Relaxed structures from a DFT study of atomic O adsorbed on Ir(111) precovered with 2.9 CH2CHCH2 per nm²

They can include metastable forms and reference structures, such as a clean host or a free molecule. Learned potentials proposed many of the starting structures, and made any amorphous part.

A slab (C9H15Ir96O), relaxed in rev-vdW-DF2 with the first 64 atoms held:
121
Lattice="10.9144 0 0 -5.4572 9.4522 0 0 0 27.5" pbc="T T F"
Ir 1.364 0.788 6
Ir 4.093 0.788 6
Ir 6.822 0.788 6
Ir 9.55 0.788 6
Ir 0 3.151 6
Ir 2.729 3.151 6
Ir 5.457 3.151 6
Ir 8.186 3.151 6
Ir -1.364 5.514 6
Ir 1.364 5.514 6
Ir 4.093 5.514 6
Ir 6.822 5.514 6
Ir -2.729 7.877 6
Ir 0 7.877 6
Ir 2.729 7.877 6
Ir 5.457 7.877 6
Ir 0 0 8.228
Ir 2.729 0 8.228
Ir 5.457 0 8.228
Ir 8.186 0 8.228
Ir -1.364 2.363 8.228
Ir 1.364 2.363 8.228
Ir 4.093 2.363 8.228
Ir 6.822 2.363 8.228
Ir -2.729 4.726 8.228
Ir 0 4.726 8.228
Ir 2.729 4.726 8.228
Ir 5.457 4.726 8.228
Ir -4.093 7.089 8.228
Ir -1.364 7.089 8.228
Ir 1.364 7.089 8.228
Ir 4.093 7.089 8.228
Ir 0 1.575 10.456
Ir 2.729 1.575 10.456
Ir 5.457 1.575 10.456
Ir 8.186 1.575 10.456
Ir -1.364 3.938 10.456
Ir 1.364 3.938 10.456
Ir 4.093 3.938 10.456
Ir 6.822 3.938 10.456
Ir -2.729 6.301 10.456
Ir 0 6.301 10.456
Ir 2.729 6.301 10.456
Ir 5.457 6.301 10.456
Ir -4.093 8.665 10.456
Ir -1.364 8.665 10.456
Ir 1.364 8.665 10.456
Ir 4.093 8.665 10.456
Ir 1.364 0.788 12.684
Ir 4.093 0.788 12.684
Ir 6.822 0.788 12.684
Ir 9.55 0.788 12.684
Ir 0 3.151 12.684
Ir 2.729 3.151 12.684
Ir 5.457 3.151 12.684
Ir 8.186 3.151 12.684
Ir -1.364 5.514 12.684
Ir 1.364 5.514 12.684
Ir 4.093 5.514 12.684
Ir 6.822 5.514 12.684
Ir -2.729 7.877 12.684
Ir 0 7.877 12.684
Ir 2.729 7.877 12.684
Ir 5.457 7.877 12.684
Ir 0.009 -0.001 14.877
Ir 5.451 0.003 14.93
Ir 8.194 0.005 14.902
Ir -1.364 2.37 14.907
Ir 1.376 2.365 14.896
Ir 4.089 2.352 14.888
Ir 6.838 2.355 14.887
Ir -0.01 4.709 14.925
Ir 2.754 4.725 14.917
Ir 5.457 4.738 14.893
Ir 8.186 4.706 14.931
Ir -1.36 7.1 14.912
Ir 1.375 7.085 14.905
Ir 4.091 7.075 14.904
Ir 6.811 7.074 14.914
Ir -2.709 9.45 14.915
Ir 0.044 1.55 17.045
Ir -2.716 6.297 17.045
Ir -4.108 8.663 17.042
Ir 4.107 8.691 17.04
Ir 5.506 1.57 17.072
Ir 1.395 3.933 17.059
Ir 4.088 3.917 17.104
Ir 6.811 3.952 17.085
Ir 0.031 6.297 17.056
Ir 1.385 8.658 17.061
Ir 2.704 1.556 17.195
Ir 8.226 1.553 17.154
Ir 2.724 6.292 17.163
Ir -1.333 3.948 17.276
Ir 5.482 6.351 17.316
Ir -1.343 8.648 17.289
O 5.463 3.134 18.444
C 4.056 0.204 19.319
C 2.971 1.208 19.278
C 8.411 1.908 19.251
C -1.388 2.871 19.292
C 3.11 6.314 19.266
C 4.484 6.842 19.303
C -1.529 4.282 19.413
C 5.661 6.051 19.446
C -1.597 8.251 19.415
H 5.057 0.584 19.546
H -0.392 2.45 19.486
H 4.579 7.922 19.485
H 7.46 2.318 19.619
H -2.6 7.877 19.644
H 2.022 0.834 19.689
H 8.653 0.953 19.736
H 3.26 2.163 19.738
H -2.513 4.685 19.67
H 5.554 4.994 19.706
H 3.021 5.292 19.658
H 2.377 6.987 19.727
H -0.682 4.86 19.792
H 6.557 6.533 19.845
H -0.782 7.632 19.799

A slab (C9H15Ir96O), relaxed in rev-vdW-DF2 with the first 64 atoms held:
121
Lattice="10.9144 0 0 -5.4572 9.4522 0 0 0 27.5" pbc="T T F"
Ir 1.364 0.788 6
Ir 4.093 0.788 6
Ir 6.822 0.788 6
Ir 9.55 0.788 6
Ir 0 3.151 6
Ir 2.729 3.151 6
Ir 5.457 3.151 6
Ir 8.186 3.151 6
Ir -1.364 5.514 6
Ir 1.364 5.514 6
Ir 4.093 5.514 6
Ir 6.822 5.514 6
Ir -2.729 7.877 6
Ir 0 7.877 6
Ir 2.729 7.877 6
Ir 5.457 7.877 6
Ir 0 0 8.228
Ir 2.729 0 8.228
Ir 5.457 0 8.228
Ir 8.186 0 8.228
Ir -1.364 2.363 8.228
Ir 1.364 2.363 8.228
Ir 4.093 2.363 8.228
Ir 6.822 2.363 8.228
Ir -2.729 4.726 8.228
Ir 0 4.726 8.228
Ir 2.729 4.726 8.228
Ir 5.457 4.726 8.228
Ir -4.093 7.089 8.228
Ir -1.364 7.089 8.228
Ir 1.364 7.089 8.228
Ir 4.093 7.089 8.228
Ir 0 1.575 10.456
Ir 2.729 1.575 10.456
Ir 5.457 1.575 10.456
Ir 8.186 1.575 10.456
Ir -1.364 3.938 10.456
Ir 1.364 3.938 10.456
Ir 4.093 3.938 10.456
Ir 6.822 3.938 10.456
Ir -2.729 6.301 10.456
Ir 0 6.301 10.456
Ir 2.729 6.301 10.456
Ir 5.457 6.301 10.456
Ir -4.093 8.665 10.456
Ir -1.364 8.665 10.456
Ir 1.364 8.665 10.456
Ir 4.093 8.665 10.456
Ir 1.364 0.788 12.684
Ir 4.093 0.788 12.684
Ir 6.822 0.788 12.684
Ir 9.55 0.788 12.684
Ir 0 3.151 12.684
Ir 2.729 3.151 12.684
Ir 5.457 3.151 12.684
Ir 8.186 3.151 12.684
Ir -1.364 5.514 12.684
Ir 1.364 5.514 12.684
Ir 4.093 5.514 12.684
Ir 6.822 5.514 12.684
Ir -2.729 7.877 12.684
Ir 0 7.877 12.684
Ir 2.729 7.877 12.684
Ir 5.457 7.877 12.684
Ir 5.448 0.004 14.932
Ir 8.184 0.003 14.898
Ir 10.914 0 14.881
Ir -1.366 2.369 14.908
Ir 1.374 2.364 14.896
Ir 4.088 2.351 14.886
Ir 6.836 2.356 14.889
Ir -0.008 4.709 14.923
Ir 2.75 4.731 14.93
Ir 5.455 4.736 14.888
Ir 8.187 4.703 14.932
Ir -1.359 7.099 14.91
Ir 1.384 7.082 14.921
Ir 4.09 7.075 14.905
Ir 6.824 7.078 14.894
Ir -2.712 9.448 14.916
Ir 0.036 1.544 17.047
Ir -2.735 6.296 17.045
Ir -4.121 8.65 17.04
Ir 4.103 8.688 17.038
Ir 5.499 1.575 17.076
Ir 1.386 3.924 17.053
Ir 4.09 3.904 17.089
Ir 6.809 3.954 17.094
Ir 0.01 6.3 17.053
Ir 1.373 8.667 17.066
Ir 2.697 1.552 17.19
Ir 8.22 1.554 17.155
Ir 5.471 6.326 17.168
Ir -1.34 3.948 17.277
Ir 2.712 6.306 17.295
Ir -1.358 8.646 17.293
O 5.462 3.15 18.453
C 4.032 0.19 19.322
C 2.958 1.205 19.276
C 8.402 1.913 19.251
C -1.397 2.875 19.294
C 5.075 6.292 19.262
C 3.682 6.771 19.307
C -1.537 4.287 19.414
C 2.532 5.94 19.427
C -1.635 8.237 19.415
H -0.402 2.453 19.49
H 3.548 7.842 19.507
H 5.035 0.56 19.558
H 7.45 2.324 19.616
H 5.202 5.263 19.625
H -2.64 7.864 19.633
H 2.004 0.843 19.687
H 8.644 0.961 19.741
H 3.259 2.156 19.735
H -2.521 4.694 19.666
H 2.673 4.883 19.671
H -0.69 4.863 19.797
H 1.611 6.382 19.817
H 5.775 6.983 19.75
H -0.825 7.613 19.802

A slab (C9H15Ir96O), relaxed in rev-vdW-DF2 with the first 64 atoms held:
121
Lattice="10.9144 0 0 -5.4572 9.4522 0 0 0 27.5" pbc="T T F"
Ir 1.364 0.788 6
Ir 4.093 0.788 6
Ir 6.822 0.788 6
Ir 9.55 0.788 6
Ir 0 3.151 6
Ir 2.729 3.151 6
Ir 5.457 3.151 6
Ir 8.186 3.151 6
Ir -1.364 5.514 6
Ir 1.364 5.514 6
Ir 4.093 5.514 6
Ir 6.822 5.514 6
Ir -2.729 7.877 6
Ir 0 7.877 6
Ir 2.729 7.877 6
Ir 5.457 7.877 6
Ir 0 0 8.228
Ir 2.729 0 8.228
Ir 5.457 0 8.228
Ir 8.186 0 8.228
Ir -1.364 2.363 8.228
Ir 1.364 2.363 8.228
Ir 4.093 2.363 8.228
Ir 6.822 2.363 8.228
Ir -2.729 4.726 8.228
Ir 0 4.726 8.228
Ir 2.729 4.726 8.228
Ir 5.457 4.726 8.228
Ir -4.093 7.089 8.228
Ir -1.364 7.089 8.228
Ir 1.364 7.089 8.228
Ir 4.093 7.089 8.228
Ir 0 1.575 10.456
Ir 2.729 1.575 10.456
Ir 5.457 1.575 10.456
Ir 8.186 1.575 10.456
Ir -1.364 3.938 10.456
Ir 1.364 3.938 10.456
Ir 4.093 3.938 10.456
Ir 6.822 3.938 10.456
Ir -2.729 6.301 10.456
Ir 0 6.301 10.456
Ir 2.729 6.301 10.456
Ir 5.457 6.301 10.456
Ir -4.093 8.665 10.456
Ir -1.364 8.665 10.456
Ir 1.364 8.665 10.456
Ir 4.093 8.665 10.456
Ir 1.364 0.788 12.684
Ir 4.093 0.788 12.684
Ir 6.822 0.788 12.684
Ir 9.55 0.788 12.684
Ir 0 3.151 12.684
Ir 2.729 3.151 12.684
Ir 5.457 3.151 12.684
Ir 8.186 3.151 12.684
Ir -1.364 5.514 12.684
Ir 1.364 5.514 12.684
Ir 4.093 5.514 12.684
Ir 6.822 5.514 12.684
Ir -2.729 7.877 12.684
Ir 0 7.877 12.684
Ir 2.729 7.877 12.684
Ir 5.457 7.877 12.684
Ir 5.449 0.003 14.932
Ir 8.184 0.002 14.899
Ir 4.089 2.349 14.885
Ir -1.363 2.372 14.917
Ir 1.372 2.362 14.895
Ir 6.837 2.354 14.886
Ir -0.007 4.713 14.915
Ir 2.748 4.729 14.931
Ir 5.457 4.732 14.89
Ir 8.187 4.707 14.93
Ir -1.359 7.098 14.913
Ir 1.384 7.081 14.923
Ir 4.09 7.075 14.906
Ir 6.824 7.077 14.893
Ir -2.712 9.447 14.916
Ir 5.455 9.445 14.875
Ir 0.035 1.539 17.047
Ir 1.384 3.921 17.046
Ir -4.118 8.646 17.039
Ir 4.104 8.688 17.04
Ir 5.503 1.573 17.077
Ir 4.091 3.9 17.088
Ir 6.806 3.957 17.084
Ir -2.728 6.292 17.052
Ir 0.003 6.299 17.055
Ir 1.371 8.666 17.067
Ir 8.236 1.547 17.172
Ir 2.693 1.551 17.189
Ir 5.469 6.326 17.167
Ir -1.34 3.937 17.287
Ir 2.71 6.305 17.291
Ir -1.359 8.646 17.294
O 5.458 3.142 18.451
C 4.025 0.198 19.323
C 2.947 1.208 19.276
C 8.41 1.928 19.265
C 8.746 3.367 19.318
C 5.07 6.291 19.261
C 3.676 6.767 19.306
C -0.848 3.89 19.41
C 2.529 5.933 19.422
C -1.634 8.245 19.418
H 3.538 7.837 19.508
H 5.026 0.573 19.557
H -0.02 3.206 19.624
H 7.923 4.047 19.559
H 5.198 5.261 19.623
H -2.636 7.864 19.638
H 1.992 0.843 19.683
H 9.202 1.284 19.673
H 7.437 1.707 19.723
H 3.244 2.16 19.736
H 2.672 4.875 19.663
H -0.714 4.901 19.803
H 1.606 6.369 19.812
H 5.769 6.982 19.751
H -0.819 7.628 19.807

A slab (C9H15Ir96O), relaxed in rev-vdW-DF2 with the first 64 atoms held:
121
Lattice="10.9144 0 0 -5.4572 9.4522 0 0 0 27.5" pbc="T T F"
Ir 1.364 0.788 6
Ir 4.093 0.788 6
Ir 6.822 0.788 6
Ir 9.55 0.788 6
Ir 0 3.151 6
Ir 2.729 3.151 6
Ir 5.457 3.151 6
Ir 8.186 3.151 6
Ir -1.364 5.514 6
Ir 1.364 5.514 6
Ir 4.093 5.514 6
Ir 6.822 5.514 6
Ir -2.729 7.877 6
Ir 0 7.877 6
Ir 2.729 7.877 6
Ir 5.457 7.877 6
Ir 0 0 8.228
Ir 2.729 0 8.228
Ir 5.457 0 8.228
Ir 8.186 0 8.228
Ir -1.364 2.363 8.228
Ir 1.364 2.363 8.228
Ir 4.093 2.363 8.228
Ir 6.822 2.363 8.228
Ir -2.729 4.726 8.228
Ir 0 4.726 8.228
Ir 2.729 4.726 8.228
Ir 5.457 4.726 8.228
Ir -4.093 7.089 8.228
Ir -1.364 7.089 8.228
Ir 1.364 7.089 8.228
Ir 4.093 7.089 8.228
Ir 0 1.575 10.456
Ir 2.729 1.575 10.456
Ir 5.457 1.575 10.456
Ir 8.186 1.575 10.456
Ir -1.364 3.938 10.456
Ir 1.364 3.938 10.456
Ir 4.093 3.938 10.456
Ir 6.822 3.938 10.456
Ir -2.729 6.301 10.456
Ir 0 6.301 10.456
Ir 2.729 6.301 10.456
Ir 5.457 6.301 10.456
Ir -4.093 8.665 10.456
Ir -1.364 8.665 10.456
Ir 1.364 8.665 10.456
Ir 4.093 8.665 10.456
Ir 1.364 0.788 12.684
Ir 4.093 0.788 12.684
Ir 6.822 0.788 12.684
Ir 9.55 0.788 12.684
Ir 0 3.151 12.684
Ir 2.729 3.151 12.684
Ir 5.457 3.151 12.684
Ir 8.186 3.151 12.684
Ir -1.364 5.514 12.684
Ir 1.364 5.514 12.684
Ir 4.093 5.514 12.684
Ir 6.822 5.514 12.684
Ir -2.729 7.877 12.684
Ir 0 7.877 12.684
Ir 2.729 7.877 12.684
Ir 5.457 7.877 12.684
Ir 0.002 0.002 14.899
Ir 8.18 0.004 14.933
Ir -1.347 2.356 14.885
Ir 1.365 2.373 14.918
Ir 4.101 2.363 14.895
Ir 6.817 2.353 14.886
Ir -2.727 4.734 14.887
Ir 0 4.709 14.929
Ir 2.722 4.714 14.919
Ir 5.474 4.729 14.928
Ir -1.364 7.079 14.895
Ir 1.368 7.099 14.912
Ir 4.107 7.082 14.914
Ir 6.814 7.076 14.914
Ir -2.725 9.449 14.869
Ir 0.016 9.448 14.916
Ir 2.766 1.544 17.049
Ir -1.39 8.648 17.04
Ir -4.077 8.69 17.041
Ir 8.233 1.575 17.077
Ir 4.112 3.93 17.052
Ir 6.817 3.897 17.079
Ir -1.381 3.964 17.084
Ir 0.001 6.293 17.051
Ir 2.734 6.295 17.055
Ir 4.102 8.668 17.059
Ir 0.053 1.547 17.173
Ir 5.423 1.55 17.19
Ir -2.722 6.344 17.187
Ir 1.389 3.939 17.288
Ir 5.452 6.307 17.299
Ir 1.371 8.646 17.291
O 8.194 3.143 18.447
C 6.757 0.196 19.323
C 5.678 1.204 19.276
C 0.224 1.927 19.266
C 0.553 3.366 19.319
C 6.354 5.87 19.323
C -3.145 6.297 19.276
C 1.871 3.896 19.412
C 5.242 6.754 19.419
C 1.1 8.242 19.416
H 7.758 0.572 19.556
H 2.702 3.218 19.63
H -0.274 4.043 19.558
H 6.176 4.817 19.562
H 5.42 7.811 19.639
H 0.098 7.861 19.635
H 4.726 0.838 19.685
H 1.018 1.286 19.674
H -0.748 1.702 19.725
H 5.974 2.156 19.738
H -2.471 5.563 19.737
H -2.983 7.304 19.686
H 1.996 4.909 19.802
H 4.299 6.361 19.809
H 1.916 7.627 19.802
